Relaxed structures from a DFT study of Sn on Si's site in Si2N2O (Cmc21)

They can include metastable forms and reference structures, such as a clean host or a free molecule. Learned potentials proposed many of the starting structures, and made any amorphous part.

A periodic cell (N64O32Si63Sn, charge -2), relaxed in HSE06:
160
Lattice="4.4423 8.2515 -9.7118 -4.4423 -8.2515 -9.7118 -13.327 -2.7505 0" pbc="T T T"
N -1.908 -0.717 -18.69
Si -11.785 -3.566 -17
Si -10.446 -0.826 -17.004
Si -7.319 -0.826 -16.987
Si -1.614 -0.762 -16.992
O -13.355 -3.863 -16.754
O -8.888 -1.187 -16.75
N -2.502 -2.062 -16.25
N -11.4 -2.049 -16.267
N -2.026 0.725 -16.279
N -6.398 -2.074 -16.221
N -6.988 0.679 -16.229
Si -10.486 -4.674 -14.576
Si -11.805 -1.909 -14.6
Si -2.876 -1.909 -14.581
Si -10.455 0.819 -14.563
Si -7.316 0.826 -14.561
Si -1.627 0.862 -14.634
Si -7.333 -4.672 -14.541
Si -6.025 -1.934 -14.547
O -0.042 1.174 -14.365
O -8.91 -4.344 -14.341
O -4.452 -1.634 -14.316
O -8.891 1.132 -14.28
N -10.802 -6.227 -13.889
N -11.439 -3.422 -13.872
N -6.414 -3.433 -13.781
N -2.48 -3.416 -13.816
N -10.857 -0.687 -13.82
N -6.933 -0.68 -13.797
N -1.984 -0.65 -13.829
N -6.396 2.073 -13.799
N -2.508 2.069 -13.765
Si -10.47 -6.341 -12.197
Si -11.793 -3.589 -12.189
Si -1.61 -0.798 -12.163
Si -7.305 -6.309 -12.092
Si -6.03 -3.607 -12.097
Si -2.865 -3.568 -12.144
Si -10.468 -0.847 -12.148
Si -7.31 -0.841 -12.129
Si -6.03 1.922 -12.132
Si -2.89 1.928 -12.119
Si -1.57 4.673 -12.111
Si 1.574 4.664 -12.141
O -8.888 -6.641 -11.913
O -4.434 -3.891 -11.913
O -13.372 -3.833 -11.928
O -8.889 -1.156 -11.913
O -4.463 1.619 -11.864
O 0.004 4.346 -11.881
N -10.913 -4.858 -11.58
N -15.257 -7.56 -11.388
N -11.351 -7.591 -11.39
N -11.38 -2.088 -11.389
N -6.381 -2.073 -11.371
N -2.493 -2.061 -11.389
N -10.828 0.67 -11.391
N -6.946 0.674 -11.378
N -2 0.678 -11.36
N -6.398 3.428 -11.371
N -2.495 3.43 -11.356
N 1.957 6.169 -11.39
N -6.914 -4.833 -11.317
Sn -9.924 -4.475 -9.781
Si -16.163 -10.172 -9.717
Si -5.976 -7.454 -9.722
Si -14.848 -7.41 -9.722
Si -11.683 -7.401 -9.7
Si -11.782 -1.913 -9.71
Si -5.987 -1.946 -9.701
Si -2.846 -1.911 -9.713
Si -10.459 0.825 -9.715
Si -7.31 0.812 -9.706
Si -1.586 0.84 -9.706
Si -6.017 3.573 -9.703
Si -2.872 3.58 -9.69
Si -1.571 6.328 -9.691
Si 1.584 6.324 -9.714
O -13.28 -7.099 -9.492
O -4.4 -7.13 -9.501
Si -7.405 -4.692 -9.545
O -4.415 -1.58 -9.474
O -8.883 1.137 -9.472
O -0.025 1.219 -9.516
O -4.446 3.899 -9.461
O 0.008 6.635 -9.471
N -15.243 -8.92 -8.968
N -6.879 -6.258 -8.993
N -2.439 -3.413 -8.962
N -10.847 -0.665 -8.958
N -6.924 -0.695 -8.959
N -6.392 2.062 -8.956
N -6.926 4.822 -8.954
N 1.941 4.811 -8.962
N -11.393 -8.954 -8.949
N -10.72 -6.257 -8.931
N -11.417 -3.352 -8.908
N -6.33 -3.434 -8.942
N -1.929 -0.667 -8.941
N -2.513 2.072 -8.933
N -1.944 4.815 -8.936
O -8.398 -4.773 -8.102
Si -7.496 -6.139 -7.36
Si -10.426 -6.35 -7.269
Si -11.746 -3.573 -7.272
Si -5.977 -3.593 -7.258
Si -2.82 -3.559 -7.293
Si -7.312 -0.854 -7.293
Si -10.467 -0.832 -7.288
Si -1.557 -0.805 -7.267
Si -6.033 1.923 -7.279
Si -2.884 1.931 -7.262
Si -1.574 4.674 -7.262
Si 1.575 4.682 -7.286
O -4.382 -3.83 -7.059
O -8.89 -1.152 -7.067
O -13.325 -3.859 -6.997
O -4.458 1.613 -7.029
O 0.001 4.35 -7.037
O -8.923 -6.791 -6.805
N -6.953 0.663 -6.553
N -15.239 -7.563 -6.533
N -10.871 -4.84 -6.508
N -11.371 -2.061 -6.497
N -6.39 -2.077 -6.512
N -2.461 -2.06 -6.52
N -10.832 0.683 -6.531
N -1.96 0.694 -6.507
N -6.417 3.435 -6.543
N -2.501 3.434 -6.505
N -6.686 -4.882 -6.393
Si -10.435 -4.68 -4.867
Si -2.866 -1.926 -4.858
Si -10.459 0.834 -4.86
Si -7.313 0.802 -4.881
Si -7.264 -4.684 -4.832
Si -11.749 -1.924 -4.84
Si -6.016 -1.933 -4.844
Si -1.579 0.837 -4.832
O -8.857 -4.36 -4.655
O -4.438 -1.608 -4.622
O -8.882 1.132 -4.627
O 0 1.134 -4.594
N -11.347 -3.427 -4.089
N -6.393 -3.416 -4.053
N -2.5 -3.437 -4.103
N -10.841 -0.666 -4.091
N -6.937 -0.691 -4.098
N -1.949 -0.686 -4.101
N -2.499 2.077 -4.074
Si -11.742 -3.577 -2.428
Si -10.444 -0.818 -2.429
Si -7.3 -0.831 -2.418
Si -1.567 -0.833 -2.433
O -13.316 -3.903 -2.206
O -8.876 -1.153 -2.197
N -11.351 -2.072 -1.675
N -1.931 0.663 -1.685
N -6.388 -2.076 -1.649

A periodic cell (N64O32Si63Sn, charge -1, net moment 1 μB), relaxed in HSE06:
160
Lattice="4.4423 8.2515 -9.7118 -4.4423 -8.2515 -9.7118 -13.327 -2.7505 0" pbc="T T T"
N -1.935 -0.701 -18.668
Si -11.756 -3.567 -17.004
Si -10.428 -0.817 -17.005
Si -7.296 -0.824 -16.999
Si -1.576 -0.83 -16.991
O -13.327 -3.891 -16.759
O -8.866 -1.163 -16.75
N -11.39 -2.042 -16.273
N -6.387 -2.076 -16.23
N -2.496 -2.08 -16.243
N -6.911 0.674 -16.232
N -1.961 0.667 -16.236
Si -10.485 -4.684 -14.583
Si -11.779 -1.901 -14.606
Si -6.024 -1.931 -14.556
Si -2.877 -1.928 -14.574
Si -10.431 0.825 -14.562
Si -7.293 0.826 -14.569
Si -1.592 0.837 -14.573
Si -7.342 -4.663 -14.544
O -8.916 -4.337 -14.327
O -4.449 -1.636 -14.323
O -8.864 1.136 -14.301
O -0.021 1.181 -14.348
N -10.79 -6.25 -13.919
N -11.447 -3.424 -13.894
N -6.423 -3.424 -13.78
N -2.481 -3.425 -13.809
N -10.835 -0.684 -13.822
N -6.921 -0.677 -13.799
N -1.991 -0.664 -13.818
N -6.391 2.084 -13.816
N -2.514 2.073 -13.804
Si -10.501 -6.362 -12.225
Si -11.83 -3.572 -12.223
Si -7.336 -6.298 -12.084
Si -6.017 -3.579 -12.111
Si -2.865 -3.58 -12.137
Si -10.456 -0.852 -12.146
Si -7.302 -0.838 -12.13
Si -1.638 -0.801 -12.146
Si -6.044 1.933 -12.144
Si -2.904 1.936 -12.139
Si -1.562 4.66 -12.137
Si 1.586 4.665 -12.144
O -8.915 -6.602 -11.898
O -4.438 -3.914 -11.919
O -13.399 -3.792 -11.932
O -8.877 -1.169 -11.912
O -4.474 1.638 -11.895
O 0.013 4.34 -11.908
N -11.027 -4.9 -11.638
N -15.263 -7.566 -11.379
N -11.361 -7.613 -11.405
N -11.39 -2.09 -11.4
N -6.345 -2.058 -11.367
N -2.49 -2.078 -11.376
N -10.817 0.67 -11.391
N -6.946 0.678 -11.385
N -2.041 0.676 -11.365
N -6.421 3.431 -11.379
N -2.491 3.427 -11.374
N 1.952 6.175 -11.384
N -6.938 -4.798 -11.299
Sn -10.116 -4.443 -9.833
Si -16.163 -10.171 -9.714
Si -5.98 -7.45 -9.704
Si -14.865 -7.405 -9.712
Si -11.704 -7.412 -9.719
Si -11.829 -1.88 -9.724
Si -5.895 -1.9 -9.707
Si -2.812 -1.888 -9.697
Si -10.451 0.82 -9.714
Si -7.304 0.803 -9.71
Si -1.596 0.863 -9.716
Si -6.022 3.571 -9.714
Si -2.881 3.581 -9.705
Si -1.576 6.32 -9.71
Si 1.574 6.32 -9.712
Si -7.116 -4.634 -9.568
O -0.054 1.327 -9.579
O -13.294 -7.094 -9.491
O -4.408 -7.128 -9.491
O -4.355 -1.434 -9.49
O -8.876 1.121 -9.461
O -4.453 3.91 -9.49
O 0.001 6.632 -9.472
N -11.391 -8.954 -8.964
N -15.248 -8.917 -8.963
N -10.75 -6.25 -8.952
N -6.018 -3.445 -8.967
N -10.852 -0.67 -8.961
N -6.913 -0.715 -8.97
N -6.386 2.057 -8.965
N -6.925 4.822 -8.959
N 1.953 4.815 -8.959
N -6.834 -6.207 -8.925
N -2.473 -3.41 -8.944
N -11.576 -3.333 -8.905
N -1.861 -0.659 -8.938
N -2.54 2.074 -8.936
N -1.95 4.811 -8.946
O -8.428 -4.193 -8.742
Si -10.434 -6.321 -7.301
Si -7.294 -6.307 -7.277
Si -11.791 -3.552 -7.257
Si -5.901 -3.581 -7.254
Si -2.812 -3.559 -7.262
Si -7.313 -0.865 -7.308
Si -10.465 -0.838 -7.291
Si -6.031 1.915 -7.288
Si -2.895 1.936 -7.263
Si -1.577 4.669 -7.273
Si 1.573 4.663 -7.288
Si -1.555 -0.792 -7.248
O -8.888 -1.165 -7.069
O -8.858 -6.61 -6.98
O -4.462 1.601 -7.02
O -0.002 4.343 -7.045
O -13.344 -3.869 -6.892
O -4.352 -3.896 -6.901
N -6.962 0.654 -6.572
N -6.399 3.432 -6.552
N -15.204 -7.555 -6.532
N -10.85 -4.812 -6.538
N -6.823 -4.835 -6.503
N -11.382 -2.05 -6.492
N -6.368 -2.081 -6.532
N -2.484 -2.042 -6.52
N -10.828 0.677 -6.53
N -1.964 0.71 -6.499
N -2.511 3.44 -6.505
Si -10.453 -4.663 -4.877
Si -7.296 -4.672 -4.867
Si -6.011 -1.937 -4.856
Si -10.456 0.828 -4.859
Si -7.319 0.789 -4.901
Si -11.762 -1.911 -4.836
Si -2.867 -1.917 -4.85
Si -1.587 0.854 -4.824
O -8.874 -4.344 -4.657
O -4.441 -1.612 -4.605
O -8.881 1.133 -4.63
O -0.01 1.156 -4.581
N -11.371 -3.424 -4.094
N -6.384 -3.438 -4.091
N -2.472 -3.426 -4.101
N -10.841 -0.666 -4.086
N -6.952 -0.708 -4.117
N -1.968 -0.663 -4.087
N -2.504 2.097 -4.053
Si -11.76 -3.568 -2.429
Si -7.309 -0.851 -2.436
Si -10.447 -0.822 -2.425
Si -1.587 -0.815 -2.422
O -13.337 -3.868 -2.19
O -8.882 -1.169 -2.198
N -11.363 -2.068 -1.673
N -6.385 -2.09 -1.672
N -1.969 0.684 -1.654

A periodic cell (N64O32Si63Sn), relaxed in HSE06:
160
Lattice="4.4423 8.2515 -9.7118 -4.4423 -8.2515 -9.7118 -13.327 -2.7505 0" pbc="T T T"
N -1.954 -0.676 -18.666
Si -11.762 -3.569 -17.005
Si -7.313 -0.857 -16.988
Si -10.443 -0.822 -16.999
Si -1.576 -0.823 -16.995
O -13.332 -3.894 -16.76
O -8.883 -1.176 -16.74
N -11.397 -2.048 -16.265
N -6.379 -2.088 -16.236
N -2.496 -2.067 -16.24
N -6.929 0.641 -16.207
N -1.947 0.684 -16.242
Si -10.463 -4.673 -14.59
Si -7.323 -4.668 -14.561
Si -11.77 -1.899 -14.598
Si -6.007 -1.931 -14.564
Si -2.864 -1.919 -14.568
Si -10.44 0.827 -14.558
Si -1.578 0.84 -14.572
Si -7.306 0.81 -14.544
O -8.895 -4.335 -14.334
O -4.436 -1.612 -14.322
O -8.872 1.135 -14.29
O -0.009 1.18 -14.334
N -10.798 -6.221 -13.887
N -11.416 -3.418 -13.878
N -6.389 -3.434 -13.806
N -2.472 -3.418 -13.808
N -10.832 -0.682 -13.811
N -6.924 -0.694 -13.795
N -1.951 -0.668 -13.816
N -6.39 2.075 -13.816
N -2.507 2.077 -13.818
Si -10.448 -6.365 -12.218
Si -11.777 -3.549 -12.213
Si -7.302 -6.321 -12.122
Si -5.986 -3.576 -12.143
Si -2.843 -3.572 -12.137
Si -10.445 -0.834 -12.137
Si -7.297 -0.844 -12.125
Si -1.582 -0.813 -12.145
Si -6.024 1.926 -12.142
Si -2.886 1.927 -12.148
Si -1.567 4.66 -12.144
Si 1.579 4.669 -12.14
O -8.879 -6.633 -11.882
O -13.334 -3.858 -11.912
O -4.414 -3.891 -11.912
O -8.873 -1.167 -11.896
O -4.455 1.614 -11.904
O 0.007 4.341 -11.907
N -10.818 -4.817 -11.618
N -15.26 -7.566 -11.375
N -11.362 -7.586 -11.397
N -6.884 -4.823 -11.367
N -11.368 -2.082 -11.373
N -6.351 -2.073 -11.373
N -2.458 -2.074 -11.375
N -10.82 0.677 -11.382
N -6.935 0.674 -11.385
N -1.987 0.676 -11.383
N -6.401 3.429 -11.383
N -2.495 3.424 -11.383
N 1.947 6.179 -11.382
Si -16.19 -10.167 -9.711
Si -11.744 -7.486 -9.714
Si -14.886 -7.414 -9.706
Si -6.006 -7.427 -9.707
Sn -10.363 -4.596 -9.722
Si -7.135 -4.626 -9.678
Si -5.919 -1.902 -9.712
Si -2.814 -1.898 -9.703
Si -11.828 -1.839 -9.713
Si -10.444 0.84 -9.708
Si -7.298 0.813 -9.712
Si -1.596 0.858 -9.718
Si -6.019 3.58 -9.714
Si -2.885 3.573 -9.712
Si -1.573 6.296 -9.713
Si 1.569 6.332 -9.711
O -0.054 1.326 -9.553
O -13.308 -7.105 -9.482
O -4.436 -7.099 -9.471
O -4.367 -1.481 -9.494
O -8.869 1.133 -9.464
O -4.451 3.923 -9.484
O -0.005 6.64 -9.469
O -8.587 -4.046 -9.297
N -11.418 -8.999 -8.96
N -15.264 -8.922 -8.957
N -6.12 -3.441 -8.961
N -6.911 -0.703 -8.968
N -6.381 2.065 -8.965
N -2.555 2.06 -8.951
N -6.942 4.824 -8.962
N -1.932 4.789 -8.955
N 1.961 4.832 -8.953
N -10.781 -6.349 -8.897
N -6.914 -6.174 -8.949
N -2.479 -3.416 -8.942
N -11.581 -3.301 -8.873
N -10.847 -0.653 -8.948
N -1.866 -0.667 -8.945
Si -7.3 -6.311 -7.278
Si -5.929 -3.577 -7.262
Si -2.833 -3.569 -7.263
Si -7.308 -0.851 -7.304
Si -10.455 -0.825 -7.279
Si -1.572 -0.805 -7.254
Si -6.027 1.92 -7.289
Si -2.896 1.927 -7.273
Si -1.562 4.656 -7.281
Si 1.582 4.673 -7.282
Si -10.455 -6.366 -7.236
Si -11.808 -3.537 -7.212
O -8.882 -1.171 -7.068
O -8.868 -6.61 -6.983
O -4.462 1.601 -7.014
O 0.011 4.339 -7.041
O -13.355 -3.881 -6.892
O -4.38 -3.917 -6.934
N -6.959 0.667 -6.561
N -15.221 -7.56 -6.526
N -10.851 -4.819 -6.54
N -6.897 -4.807 -6.535
N -6.364 -2.072 -6.534
N -2.501 -2.051 -6.523
N -11.379 -2.041 -6.481
N -10.814 0.688 -6.523
N -1.962 0.7 -6.514
N -6.397 3.436 -6.549
N -2.501 3.43 -6.521
Si -10.46 -4.666 -4.863
Si -7.311 -4.666 -4.87
Si -6.007 -1.93 -4.857
Si -10.447 0.835 -4.851
Si -7.315 0.804 -4.89
Si -11.759 -1.902 -4.821
Si -2.869 -1.919 -4.848
Si -1.579 0.84 -4.841
O -8.885 -4.343 -4.646
O -4.44 -1.607 -4.598
O -8.874 1.144 -4.613
O -0.008 1.161 -4.586
N -11.377 -3.424 -4.093
N -6.388 -3.434 -4.101
N -2.48 -3.428 -4.098
N -10.832 -0.662 -4.08
N -6.941 -0.693 -4.112
N -1.954 -0.672 -4.092
N -2.506 2.079 -4.086
Si -11.757 -3.575 -2.423
Si -10.447 -0.822 -2.416
Si -7.306 -0.842 -2.438
Si -1.575 -0.826 -2.424
O -13.329 -3.892 -2.184
O -8.877 -1.154 -2.185
N -11.375 -2.066 -1.67
N -6.385 -2.085 -1.677
N -1.948 0.678 -1.663

A periodic cell (N64O32Si63Sn, charge -1, net moment 1 μB), relaxed in HSE06:
160
Lattice="4.4423 8.2515 -9.7118 -4.4423 -8.2515 -9.7118 -13.327 -2.7505 0" pbc="T T T"
N -1.937 -0.709 -18.663
Si -11.759 -3.575 -16.999
Si -10.43 -0.825 -16.999
Si -7.298 -0.832 -16.994
Si -1.579 -0.837 -16.986
O -13.329 -3.899 -16.753
O -8.869 -1.171 -16.745
N -11.392 -2.05 -16.268
N -6.389 -2.083 -16.225
N -2.499 -2.088 -16.237
N -6.913 0.666 -16.226
N -1.963 0.659 -16.23
Si -10.487 -4.692 -14.578
Si -11.781 -1.909 -14.6
Si -6.026 -1.939 -14.551
Si -2.879 -1.935 -14.568
Si -10.433 0.817 -14.557
Si -7.295 0.819 -14.564
Si -1.595 0.829 -14.567
Si -7.345 -4.67 -14.538
O -8.918 -4.345 -14.322
O -4.451 -1.644 -14.318
O -8.866 1.128 -14.296
O -0.023 1.173 -14.342
N -10.792 -6.258 -13.913
N -11.449 -3.432 -13.889
N -6.425 -3.432 -13.775
N -2.484 -3.433 -13.803
N -10.837 -0.692 -13.817
N -6.923 -0.685 -13.794
N -1.993 -0.672 -13.813
N -6.393 2.077 -13.81
N -2.516 2.065 -13.798
Si -10.503 -6.37 -12.219
Si -11.832 -3.58 -12.217
Si -7.339 -6.306 -12.079
Si -6.019 -3.587 -12.106
Si -2.867 -3.588 -12.131
Si -10.458 -0.86 -12.14
Si -7.304 -0.846 -12.124
Si -1.641 -0.809 -12.141
Si -6.046 1.926 -12.139
Si -2.906 1.928 -12.133
Si -1.564 4.652 -12.131
Si 1.584 4.657 -12.138
O -8.917 -6.61 -11.892
O -4.44 -3.922 -11.913
O -13.401 -3.8 -11.926
O -8.879 -1.177 -11.907
O -4.477 1.63 -11.89
O 0.011 4.333 -11.902
N -11.029 -4.908 -11.633
N -15.265 -7.574 -11.373
N -11.363 -7.621 -11.4
N -11.392 -2.097 -11.394
N -6.348 -2.065 -11.361
N -2.492 -2.086 -11.37
N -10.819 0.662 -11.385
N -6.948 0.67 -11.379
N -2.043 0.668 -11.36
N -6.424 3.423 -11.373
N -2.494 3.419 -11.369
N 1.95 6.167 -11.378
N -6.94 -4.806 -11.293
Sn -10.118 -4.452 -9.828
Si -16.165 -10.178 -9.709
Si -5.982 -7.458 -9.699
Si -14.867 -7.413 -9.707
Si -11.706 -7.42 -9.714
Si -11.831 -1.888 -9.718
Si -5.897 -1.908 -9.702
Si -2.814 -1.896 -9.691
Si -10.453 0.812 -9.709
Si -7.306 0.795 -9.704
Si -1.598 0.855 -9.71
Si -6.024 3.563 -9.709
Si -2.883 3.573 -9.7
Si -1.578 6.312 -9.704
Si 1.572 6.312 -9.706
Si -7.118 -4.642 -9.563
O -0.056 1.319 -9.573
O -13.296 -7.102 -9.486
O -4.411 -7.136 -9.485
O -4.357 -1.442 -9.484
O -8.878 1.113 -9.456
O -4.455 3.902 -9.485
O -0.001 6.624 -9.466
N -11.393 -8.962 -8.959
N -15.251 -8.925 -8.958
N -6.02 -3.453 -8.961
N -10.854 -0.678 -8.955
N -6.915 -0.723 -8.965
N -6.388 2.05 -8.959
N -6.928 4.815 -8.953
N 1.951 4.807 -8.954
N -10.752 -6.258 -8.946
N -6.836 -6.214 -8.92
N -2.475 -3.418 -8.938
N -11.578 -3.341 -8.9
N -1.864 -0.667 -8.933
N -2.543 2.066 -8.931
N -1.952 4.803 -8.941
O -8.43 -4.2 -8.737
Si -10.437 -6.329 -7.296
Si -7.297 -6.315 -7.272
Si -11.793 -3.56 -7.251
Si -2.814 -3.567 -7.256
Si -7.316 -0.873 -7.303
Si -10.467 -0.846 -7.285
Si -6.033 1.907 -7.282
Si -2.897 1.928 -7.258
Si -1.579 4.661 -7.268
Si 1.57 4.655 -7.283
Si -5.903 -3.589 -7.249
Si -1.557 -0.8 -7.242
O -8.891 -1.173 -7.064
O -8.86 -6.618 -6.975
O -4.464 1.594 -7.015
O -0.004 4.335 -7.04
O -13.346 -3.877 -6.887
O -4.354 -3.904 -6.895
N -6.964 0.646 -6.566
N -15.207 -7.563 -6.527
N -10.852 -4.82 -6.533
N -6.825 -4.842 -6.497
N -11.384 -2.058 -6.487
N -6.371 -2.089 -6.527
N -2.486 -2.05 -6.514
N -10.831 0.67 -6.525
N -1.966 0.703 -6.494
N -6.401 3.424 -6.546
N -2.513 3.432 -6.5
Si -10.455 -4.671 -4.872
Si -7.299 -4.68 -4.862
Si -6.013 -1.945 -4.851
Si -10.459 0.82 -4.853
Si -7.321 0.781 -4.896
Si -11.764 -1.919 -4.83
Si -2.869 -1.925 -4.844
Si -1.589 0.846 -4.818
O -8.876 -4.352 -4.652
O -4.443 -1.62 -4.599
O -8.884 1.125 -4.624
O -0.012 1.149 -4.576
N -11.373 -3.432 -4.088
N -6.386 -3.445 -4.086
N -2.474 -3.434 -4.096
N -10.844 -0.674 -4.081
N -6.954 -0.716 -4.112
N -1.97 -0.671 -4.082
N -2.506 2.089 -4.048
Si -11.762 -3.576 -2.423
Si -7.311 -0.859 -2.43
Si -10.449 -0.83 -2.419
Si -1.589 -0.823 -2.417
O -13.339 -3.876 -2.184
O -8.885 -1.177 -2.193
N -11.365 -2.076 -1.668
N -6.387 -2.098 -1.667
N -1.971 0.676 -1.648
